Relaxed point defects in Tc3NiPd2 (Pmmn)

Each is one defect in a periodic cell, named by the atoms that it adds and removes. Nearby atoms may have rearranged, and its site needn't be the most stable one. Unless it was free, the lattice is the bulk crystal's, which may come from another functional.

One Ni vacancy (Ni15Pd32Tc48), relaxed in r2SCAN:
95
Lattice="5.3843 -8.6476 0 0 17.2953 0 0 0 14.168" pbc="T T T"
Ni 4.038 -3.243 0.759
Tc 1.346 1.081 0.793
Ni 4.033 1.081 0.752
Tc 1.346 5.402 0.792
Ni 4.038 5.405 0.759
Tc 1.346 9.729 0.788
Ni 4.043 9.729 0.752
Tc 1.346 14.055 0.792
Tc 2.68 -1.082 1.545
Tc 0.012 3.244 1.545
Tc 2.68 3.244 1.545
Tc 0.01 7.567 1.542
Tc 2.682 7.567 1.542
Tc 0.01 11.89 1.542
Tc 2.682 11.89 1.542
Tc 0.012 16.214 1.545
Tc 5.377 -7.567 3.028
Tc 2.7 -3.245 3.03
Tc 5.377 -3.241 3.03
Tc 2.699 1.081 3.028
Tc 5.374 1.081 3.025
Tc 2.7 5.407 3.03
Tc 5.377 5.403 3.03
Tc 2.702 9.729 3.025
Ni 4.038 -5.405 3.812
Tc 1.346 -1.081 3.808
Ni 4.038 -1.081 3.812
Tc 1.346 3.243 3.808
Ni 4.038 3.243 3.812
Tc 1.346 7.564 3.81
Ni 4.038 7.567 3.812
Tc 1.346 11.893 3.81
Pd 4.038 -3.243 5.36
Pd 1.346 1.081 5.397
Pd 4.039 1.081 5.356
Pd 1.346 5.4 5.398
Pd 4.038 5.405 5.36
Pd 1.346 9.729 5.394
Pd 4.038 9.729 5.356
Pd 1.346 14.057 5.398
Pd 5.375 -5.409 6.263
Pd 2.701 -1.076 6.263
Pd 5.374 -1.084 6.256
Pd 2.701 3.238 6.263
Pd 5.374 3.246 6.256
Pd 2.702 7.563 6.256
Pd 5.375 7.571 6.263
Pd 2.702 11.894 6.256
Pd 2.678 -3.235 7.92
Pd 0.014 1.081 7.934
Pd 2.678 1.081 7.934
Pd 0.014 5.397 7.92
Pd 2.678 5.397 7.92
Pd 0.004 9.729 7.903
Pd 2.688 9.729 7.903
Pd 0.014 14.061 7.92
Pd 4.037 -5.405 8.78
Pd 4.04 -1.081 8.78
Pd 1.346 -1.049 8.84
Pd 1.346 3.211 8.84
Pd 4.04 3.243 8.78
Pd 1.346 7.571 8.801
Pd 4.037 7.567 8.78
Pd 1.346 11.886 8.801
Tc 4.038 -3.243 10.36
Tc 4.055 1.081 10.36
Ni 1.346 5.409 10.352
Tc 4.038 5.405 10.36
Ni 1.346 9.729 10.365
Tc 4.021 9.729 10.36
Ni 1.346 14.048 10.352
Tc 2.669 -1.087 11.134
Tc 0.023 3.249 11.134
Tc 2.669 3.249 11.134
Tc 0.014 7.567 11.14
Tc 2.678 7.567 11.14
Tc 0.014 11.89 11.14
Tc 2.678 11.89 11.14
Tc 0.023 16.208 11.134
Tc 5.383 -7.567 12.614
Tc 2.703 -3.236 12.621
Tc 5.374 -3.249 12.621
Tc 2.694 1.081 12.614
Tc 5.377 1.081 12.626
Tc 2.703 5.398 12.621
Tc 5.374 5.411 12.621
Tc 2.7 9.729 12.626
Tc 4.038 -5.404 13.371
Ni 1.346 -1.081 13.406
Tc 4.039 -1.082 13.371
Ni 1.346 3.243 13.406
Tc 4.039 3.244 13.371
Ni 1.346 7.56 13.409
Tc 4.038 7.566 13.371
Ni 1.346 11.897 13.409
